Relaxed surfaces of Ti6SiN4 (Cmcm)

Miller indices refer to the conventional cell with roughly a = 3.1 Å, b = 10.2 Å, c = 15.8 Å. A slab's termination, or an adsorbate's site, needn't be the most stable one. Unless it was free, the lattice is the bulk crystal's, which may come from another functional.

A (001) slab with N6Ti8 beyond the crystal's formula (N22Si4Ti32), relaxed in r2SCAN:
58
Lattice="3.0815 0 0 0 10.0751 0 0 0 35.1348" pbc="T T F"
Ti 0 5.348 7.423
N 1.541 4.107 7.801
Ti 0 2.788 8.602
Ti 1.541 7.688 8.573
N 1.541 1.421 9.055
N 0 6.421 9.11
Ti 0 0.128 9.639
Ti 1.541 5.062 9.757
N 1.541 8.703 10.262
N 0 3.632 10.356
Ti 0 7.323 11.037
Ti 1.541 2.264 11.078
N 0 0.891 11.55
N 1.541 5.965 11.659
Ti 1.541 9.653 12.044
Ti 0 4.629 12.099
Ti 0 1.389 13.615
Si 1.541 3.341 13.644
Ti 1.541 6.483 13.643
Si 0 8.424 13.622
Ti 0 4.641 15.203
Ti 1.541 9.664 15.217
N 0 0.902 15.653
N 1.541 5.942 15.667
Ti 1.541 2.242 16.278
Ti 0 7.284 16.296
N 0 3.644 16.953
N 1.541 8.678 16.967
Ti 0 0 17.567
Ti 1.541 5.038 17.567
N 1.541 1.397 18.168
N 0 6.431 18.182
Ti 0 2.791 18.838
Ti 1.541 7.833 18.856
N 1.541 4.133 19.468
N 0 9.173 19.482
Ti 1.541 0.411 19.917
Ti 0 5.434 19.932
Si 0 1.651 21.513
Ti 1.541 3.592 21.492
Si 1.541 6.734 21.491
Ti 0 8.686 21.519
Ti 0 5.446 23.036
Ti 1.541 0.422 23.091
N 1.541 4.11 23.476
N 0 9.184 23.585
Ti 0 2.753 24.098
Ti 1.541 7.811 24.056
N 0 6.443 24.779
N 1.541 1.372 24.873
Ti 1.541 5.013 25.378
Ti 0 9.947 25.496
N 0 3.654 26.025
N 1.541 8.654 26.08
Ti 0 7.287 26.532
Ti 1.541 2.388 26.562
N 1.541 5.969 27.334
Ti 0 4.727 27.711

A (001) slab with N2Ti3 beyond the crystal's formula (N10Si2Ti15), relaxed in r2SCAN:
27
Lattice="3.0815 0 0 1.5408 5.0375 0 0 0 32.985" pbc="T T F"
Ti 3.082 2.7 7.586
N 1.541 1.437 7.989
Ti 3.082 0.114 8.616
N 3.082 3.679 9.235
Ti 1.541 2.319 10.016
N 3.082 0.917 10.511
Ti 3.082 4.633 11.011
Ti 3.082 1.419 12.554
Si 1.541 3.368 12.554
Ti 3.082 4.63 14.135
N 3.082 0.906 14.582
Ti 1.541 2.244 15.22
N 3.082 3.643 15.886
Ti 0 0 16.492
N 1.541 1.395 17.099
Ti 3.082 2.793 17.765
N 1.541 4.131 18.403
Ti 1.541 0.408 18.85
Si 3.082 1.67 20.431
Ti 1.541 3.619 20.431
Ti 1.541 0.404 21.974
N 1.541 4.12 22.473
Ti 3.082 2.719 22.969
N 1.541 1.359 23.75
Ti 1.541 4.924 24.369
N 3.082 3.601 24.996
Ti 1.541 2.338 25.399

A (001) slab with N4Ti5 beyond the crystal's formula (N12Si2Ti17), relaxed in r2SCAN:
31
Lattice="3.0815 0 0 1.5408 5.0375 0 0 0 35.1348" pbc="T T F"
Ti 1.541 0.324 7.396
N 1.541 4.105 7.755
Ti 3.082 2.802 8.475
N 1.541 1.357 9.066
Ti 1.541 5.037 9.721
N 3.082 3.616 10.307
Ti 1.541 2.224 10.982
N 3.082 0.901 11.62
Ti 3.082 4.612 12.056
Ti 3.082 1.415 13.631
Si 1.541 3.362 13.639
Ti 3.082 4.634 15.209
N 3.082 0.902 15.661
Ti 1.541 2.242 16.284
N 3.082 3.642 16.957
Ti 0 0 17.567
N 1.541 1.396 18.178
Ti 3.082 2.795 18.85
N 1.541 4.135 19.473
Ti 1.541 0.403 19.926
Si 3.082 1.675 21.496
Ti 1.541 3.622 21.504
Ti 1.541 0.426 23.079
N 1.541 4.136 23.515
Ti 3.082 2.814 24.153
N 1.541 1.421 24.827
Ti 0 0.001 25.414
N 3.082 3.68 26.069
Ti 1.541 2.235 26.66
N 3.082 0.933 27.379
Ti 3.082 4.713 27.739

A (001) slab with N2Ti4 beyond the crystal's formula (N18Si4Ti28), relaxed in r2SCAN:
50
Lattice="3.0815 0 0 0 10.0751 0 0 0 32.985" pbc="T T F"
Ti 0 7.51 7.616
N 1.541 8.743 8.01
Ti 1.541 5.153 8.673
Ti 0 0.036 8.759
N 1.541 1.391 9.202
N 0 6.438 9.249
Ti 0 2.652 9.948
Ti 1.541 7.799 10.018
N 1.541 4.137 10.442
N 0 9.193 10.557
Ti 0 5.407 10.991
Ti 1.541 0.408 11.066
Ti 1.541 3.642 12.526
Si 0 1.709 12.569
Si 1.541 6.683 12.555
Ti 0 8.635 12.568
Ti 1.541 0.408 14.137
Ti 0 5.443 14.143
N 1.541 4.131 14.573
N 0 9.168 14.585
Ti 0 2.799 15.21
Ti 1.541 7.834 15.229
N 1.541 1.397 15.88
N 0 6.433 15.886
Ti 0 0 16.492
Ti 1.541 5.038 16.492
N 0 3.642 17.099
N 1.541 8.678 17.105
Ti 1.541 2.241 17.755
Ti 0 7.276 17.775
N 0 0.907 18.4
N 1.541 5.944 18.412
Ti 0 4.632 18.842
Ti 1.541 9.667 18.848
Ti 0 1.44 20.417
Si 1.541 3.392 20.43
Si 0 8.366 20.416
Ti 1.541 6.433 20.459
Ti 1.541 9.667 21.919
Ti 0 4.668 21.994
N 0 0.882 22.428
N 1.541 5.938 22.543
Ti 1.541 2.276 22.967
Ti 0 7.424 23.037
N 0 3.637 23.736
N 1.541 8.684 23.783
Ti 0 10.039 24.226
Ti 1.541 4.922 24.312
N 1.541 1.332 24.975
Ti 0 2.565 25.369

A (001) slab with SiTi beyond the crystal's formula (N8Si3Ti13), relaxed in r2SCAN:
24
Lattice="3.0815 0 0 1.5408 5.0375 0 0 0 30.4196" pbc="T T F"
Si 3.082 1.585 7.187
Ti 1.541 3.563 7.502
Ti 1.541 0.45 8.876
N 1.541 4.138 9.382
Ti 3.082 2.791 10.047
N 1.541 1.412 10.659
Ti 3.082 0.014 11.258
N 3.082 3.66 11.898
Ti 1.541 2.252 12.559
N 3.082 0.918 13.186
Ti 3.082 4.645 13.628
Ti 3.082 1.432 15.21
Si 1.541 3.382 15.21
Ti 3.082 4.645 16.791
N 3.082 0.918 17.234
Ti 1.541 2.252 17.86
N 3.082 3.66 18.522
Ti 3.082 0.014 19.161
N 1.541 1.412 19.761
Ti 3.082 2.791 20.372
N 1.541 4.138 21.038
Ti 1.541 0.45 21.543
Ti 1.541 3.563 22.917
Si 3.082 1.585 23.233

A (001) slab with Ti beyond the crystal's formula (N8Si2Ti13), relaxed in r2SCAN:
23
Lattice="3.0815 0 0 1.5408 5.0375 0 0 0 30.4196" pbc="T T F"
Ti 1.541 4.857 7.507
N 3.082 3.605 7.897
Ti 1.541 2.304 8.684
N 3.082 0.894 9.213
Ti 3.082 4.663 9.749
Ti 3.082 1.416 11.26
Si 1.541 3.358 11.281
Ti 3.082 4.633 12.863
N 3.082 0.909 13.297
Ti 1.541 2.238 13.932
N 3.082 3.642 14.599
Ti 0 0 15.21
N 1.541 1.395 15.82
Ti 3.082 2.799 16.487
N 1.541 4.129 17.122
Ti 1.541 0.404 17.557
Si 3.082 1.679 19.139
Ti 1.541 3.621 19.16
Ti 1.541 0.375 20.671
N 1.541 4.144 21.207
Ti 3.082 2.733 21.735
N 1.541 1.432 22.523
Ti 3.082 0.181 22.912

A (001) slab with N2Si3Ti4 beyond the crystal's formula (N22Si8Ti34), relaxed in r2SCAN:
64
Lattice="5.2679 0 0 -1.8026 5.8936 0 0 0 38.2794" pbc="T T F"
Si 0.981 3.433 7.503
Si 1.96 5.449 8.139
Ti -0.165 1.658 8.805
Ti -0.897 4.493 8.845
N 3.549 2.698 9.435
Ti 2.593 0.879 10.073
Ti 1.767 3.644 10.076
N 0.859 1.878 10.631
N -0.033 4.817 10.648
Ti 0.049 0.018 11.281
Ti -0.85 2.971 11.28
N 3.486 1.056 11.874
N 2.592 4.027 11.885
Ti 1.707 2.135 12.591
Ti 0.801 5.074 12.564
N 0.859 0.26 13.158
N -0.03 3.213 13.198
Ti 4.417 1.345 13.643
Ti 3.52 4.301 13.649
Ti 1.355 0.413 15.201
Si 2.764 2.455 15.21
Ti 0.454 3.361 15.206
Si 1.862 5.403 15.21
Ti 4.429 1.353 16.785
Ti 3.53 4.301 16.785
N 0.863 0.264 17.23
N -0.038 3.21 17.233
Ti 1.695 2.129 17.859
Ti 0.795 5.076 17.856
N 3.483 1.065 18.534
N 2.582 4.012 18.533
Ti 0 0 19.14
Ti -0.901 2.947 19.14
N 0.884 1.882 19.747
N -0.018 4.828 19.746
Ti 2.67 0.817 20.424
Ti 1.771 3.765 20.421
N 3.504 2.684 21.046
N 2.602 5.63 21.049
Ti -0.064 1.592 21.494
Ti -0.964 4.541 21.494
Si 1.603 0.491 23.07
Ti 3.011 2.532 23.073
Si 0.702 3.438 23.07
Ti 2.11 5.481 23.078
Ti -0.055 1.593 24.63
Ti -0.952 4.549 24.637
N 3.496 2.68 25.082
N 2.607 5.633 25.121
Ti 2.664 0.819 25.716
Ti 1.759 3.758 25.688
N 0.874 1.867 26.395
N -0.021 4.838 26.405
Ti 4.315 2.922 26.999
Ti 3.416 5.875 26.999
N 3.498 1.077 27.632
N 2.606 4.016 27.648
Ti 1.698 2.249 28.203
Ti 0.873 5.015 28.207
N -0.084 3.196 28.844
Ti 4.362 1.4 29.435
Ti 3.631 4.236 29.474
Si 1.505 0.445 30.141
Si 2.484 2.46 30.776

A (001) slab with Si2 beyond the crystal's formula (N16Si6Ti24), relaxed in r2SCAN:
46
Lattice="5.2679 0 0 -1.8026 5.8936 0 0 0 30.4196" pbc="T T F"
Si 1.879 5.142 7.341
Si 2.442 2.678 7.436
Ti 1.499 0.425 7.455
Ti 4.373 1.416 8.831
Ti 3.631 4.284 8.952
N 0.9 0.291 9.348
N -0.053 3.185 9.447
Ti 1.638 2.149 10.012
Ti 0.831 5.035 10.037
N 3.508 1.073 10.615
N 2.608 4.013 10.652
Ti 0.028 0.015 11.24
Ti 4.366 2.943 11.332
N 0.881 1.878 11.894
N -0.01 4.832 11.895
Ti 1.778 3.77 12.548
Ti 2.673 0.809 12.566
N 3.499 2.678 13.203
N 2.607 5.63 13.18
Ti -0.055 1.585 13.64
Ti -0.961 4.543 13.641
Si 1.606 0.488 15.198
Ti 3.012 2.529 15.205
Si 0.705 3.435 15.222
Ti 2.11 5.476 15.215
Ti -0.06 1.596 16.779
Ti -0.956 4.532 16.779
N 3.508 2.683 17.239
N 2.598 5.624 17.216
Ti 2.68 0.823 17.872
Ti 1.772 3.755 17.853
N 0.891 1.885 18.525
N -0.02 4.825 18.525
Ti 3.465 5.89 19.088
Ti -0.874 2.961 19.18
N 3.51 1.066 19.767
N 2.607 4.02 19.804
Ti 1.732 2.089 20.383
Ti 0.736 5.096 20.408
N 0.848 0.239 20.973
N -0.001 3.238 21.072
Ti 4.532 1.337 21.468
Ti 3.472 4.363 21.588
Ti 0.598 3.372 22.965
Si 1.541 5.625 22.984
Si 2.78 2.196 23.079

A (001) slab with N2SiTi2 beyond the crystal's formula (N22Si6Ti32), relaxed in r2SCAN:
60
Lattice="3.0815 0 0 0 10.0751 0 0 0 38.2794" pbc="T T F"
Si 0 7.963 7.662
Ti 1.541 9.764 8.895
N 0 0.962 9.391
Ti 0 7.44 10.117
Ti 1.541 2.235 10.169
N 0 3.613 10.645
N 1.541 8.724 10.673
Ti 1.541 4.913 11.235
Ti 0 10.052 11.319
N 0 6.383 11.836
N 1.541 1.398 11.924
Ti 1.541 7.79 12.603
Ti 0 2.764 12.662
N 1.541 4.15 13.123
N 0 9.154 13.209
Ti 0 5.463 13.618
Ti 1.541 0.407 13.679
Si 0 1.696 15.216
Ti 1.541 3.645 15.188
Si 1.541 6.692 15.197
Ti 0 8.631 15.211
Ti 1.541 0.4 16.776
Ti 0 5.448 16.793
N 1.541 4.135 17.225
N 0 9.169 17.236
Ti 0 2.795 17.855
Ti 1.541 7.831 17.869
N 1.541 1.394 18.527
N 0 6.434 18.537
Ti 0 0 19.14
Ti 1.541 5.038 19.14
N 0 3.641 19.742
N 1.541 8.681 19.753
Ti 1.541 2.244 20.41
Ti 0 7.28 20.425
N 0 0.906 21.043
N 1.541 5.94 21.054
Ti 0 4.627 21.486
Ti 1.541 9.675 21.503
Ti 0 1.445 23.068
Si 1.541 3.383 23.083
Ti 1.541 6.43 23.091
Si 0 8.379 23.064
Ti 1.541 9.668 24.601
Ti 0 4.612 24.661
N 0 0.921 25.07
N 1.541 5.926 25.156
Ti 0 7.311 25.618
Ti 1.541 2.285 25.676
N 0 3.692 26.443
N 1.541 8.677 26.355
Ti 0 0.023 26.96
Ti 1.541 5.162 27.045
N 1.541 1.351 27.607
N 0 6.462 27.634
Ti 1.541 7.84 28.11
Ti 0 2.635 28.162
N 0 9.113 28.888
Ti 1.541 0.311 29.384
Si 0 2.112 30.617

A (130) slab with H added as an adsorbate (HN32Si8Ti48), relaxed in RPBE with the first 45 atoms held:
89
Lattice="6.913 0 0 0 15.8878 0 0 0 23.8998" pbc="T T F"
Si 1.217 11.916 5.899
Ti 3.677 11.916 6.41
Ti 6.125 10.331 6.53
Ti 6.125 13.501 6.53
N 4.121 9.9 6.657
N 4.121 13.932 6.657
N 6.89 8.601 7.074
Ti 2.102 9.3 7.063
Ti 2.102 14.532 7.063
N 6.89 15.231 7.074
N 2.71 0.573 7.478
N 2.71 7.371 7.478
Ti 4.815 8.012 7.452
Ti 4.815 15.82 7.452
Ti 0.564 1.159 7.781
N 5.476 1.949 7.752
N 5.476 5.994 7.752
Ti 0.564 6.785 7.781
Si 1.518 3.972 7.976
Ti 3.483 2.316 8.081
Ti 5.919 3.972 8.104
Ti 3.483 5.628 8.081
Si 6.056 11.916 8.471
Ti 1.631 11.916 8.563
Ti 4.058 10.374 8.796
Ti 4.058 13.457 8.796
N 2.035 9.891 9.021
N 2.035 13.941 9.021
Ti 6.871 9.35 9.228
Ti 6.871 14.482 9.228
N 4.805 8.559 9.403
N 4.805 15.272 9.403
Ti 2.703 7.971 9.628
Ti 2.703 15.861 9.628
N 0.611 0.606 9.704
N 0.611 7.338 9.704
Ti 5.447 1.321 9.95
Ti 5.447 6.622 9.95
N 3.376 1.94 10.085
N 3.376 6.004 10.085
Ti 1.363 2.45 10.357
Ti 1.363 5.494 10.357
Ti 3.794 3.972 10.457
Si 6.271 3.972 10.582
Si 3.955 11.916 10.817
Ti 6.434 11.916 10.946
Ti 1.952 10.396 11.043
Ti 1.951 13.436 11.044
N 6.851 9.882 11.319
N 6.851 13.95 11.319
Ti 4.78 9.269 11.448
Ti 4.781 14.563 11.448
N 2.703 8.545 11.702
N 2.703 15.287 11.703
Ti 0.608 0.027 11.775
Ti 0.608 7.918 11.775
N 5.417 0.619 11.998
N 5.417 7.325 11.998
Ti 3.358 1.416 12.18
Ti 3.358 6.529 12.179
N 1.273 1.95 12.382
N 1.273 5.994 12.382
Ti 6.16 2.438 12.604
Ti 6.16 5.506 12.605
Ti 1.676 3.972 12.821
Si 4.152 3.973 12.911
Ti 6.747 10.255 13.325
Ti 4.307 11.916 13.295
Ti 6.746 13.577 13.325
Si 1.793 11.916 13.425
Ti 2.753 9.085 13.626
N 4.753 9.889 13.646
N 4.752 13.943 13.646
Ti 2.753 14.748 13.626
Ti 5.403 0.084 13.947
Ti 5.404 7.86 13.948
N 0.606 8.51 13.919
N 0.606 15.322 13.92
N 3.341 0.666 14.33
Ti 1.227 1.374 14.337
Ti 1.228 6.572 14.337
N 3.343 7.278 14.332
N 6.116 1.948 14.713
N 6.117 5.998 14.712
Ti 4.116 2.426 14.889
Ti 4.116 5.518 14.89
Ti 6.528 3.973 15.032
Si 2.037 3.971 15.461
H 4.843 3.974 15.953

A (130) slab with H added as an adsorbate (HN32Si8Ti48), relaxed in RPBE with the first 45 atoms held:
89
Lattice="6.913 0 0 0 15.8878 0 0 0 23.8998" pbc="T T F"
Si 1.217 11.916 5.899
Ti 3.677 11.916 6.41
Ti 6.125 10.331 6.53
Ti 6.125 13.501 6.53
N 4.121 9.9 6.657
N 4.121 13.932 6.657
N 6.89 8.601 7.074
Ti 2.102 9.3 7.063
Ti 2.102 14.532 7.063
N 6.89 15.231 7.074
N 2.71 0.573 7.478
N 2.71 7.371 7.478
Ti 4.815 8.012 7.452
Ti 4.815 15.82 7.452
Ti 0.564 1.159 7.781
N 5.476 1.949 7.752
N 5.476 5.994 7.752
Ti 0.564 6.785 7.781
Si 1.518 3.972 7.976
Ti 3.483 2.316 8.081
Ti 5.919 3.972 8.104
Ti 3.483 5.628 8.081
Si 6.056 11.916 8.471
Ti 1.631 11.916 8.563
Ti 4.058 10.374 8.796
Ti 4.058 13.457 8.796
N 2.035 9.891 9.021
N 2.035 13.941 9.021
Ti 6.871 9.35 9.228
Ti 6.871 14.482 9.228
N 4.805 8.559 9.403
N 4.805 15.272 9.403
Ti 2.703 7.971 9.628
Ti 2.703 15.861 9.628
N 0.611 0.606 9.704
N 0.611 7.338 9.704
Ti 5.447 1.321 9.95
Ti 5.447 6.622 9.95
N 3.376 1.94 10.085
N 3.376 6.004 10.085
Ti 1.363 2.45 10.357
Ti 1.363 5.494 10.357
Ti 3.794 3.972 10.457
Si 6.271 3.972 10.582
Si 3.955 11.916 10.817
Ti 6.428 11.916 10.938
Ti 1.945 10.393 11.037
Ti 1.945 13.439 11.037
N 6.854 9.892 11.331
N 6.854 13.94 11.331
Ti 4.796 9.279 11.443
Ti 4.796 14.553 11.443
N 2.707 8.553 11.694
N 2.707 15.278 11.694
Ti 0.606 0.022 11.774
Ti 0.606 7.922 11.774
N 5.424 0.611 11.994
N 5.424 7.333 11.994
Ti 3.356 1.41 12.171
Ti 3.356 6.533 12.171
N 1.278 1.944 12.381
N 1.278 6 12.381
Ti 6.17 2.438 12.6
Ti 6.17 5.506 12.6
Ti 1.682 3.972 12.839
Si 4.167 3.972 12.927
Ti 4.369 11.916 13.315
Ti 6.745 10.3 13.356
Si 1.853 11.916 13.366
Ti 6.745 13.532 13.356
Ti 2.756 9.107 13.604
N 4.732 9.841 13.603
N 4.732 13.991 13.603
Ti 2.756 14.725 13.604
Ti 5.421 0.071 13.936
Ti 5.421 7.872 13.936
N 0.597 8.521 13.928
N 0.597 15.311 13.928
H 6.088 11.916 14.225
N 3.339 0.662 14.318
Ti 1.208 1.348 14.334
Ti 1.208 6.596 14.334
N 3.339 7.282 14.318
N 6.11 1.958 14.74
N 6.11 5.986 14.74
Ti 4.105 2.388 14.869
Ti 4.105 5.556 14.869
Ti 6.56 3.972 14.992
Si 2.1 3.972 15.508
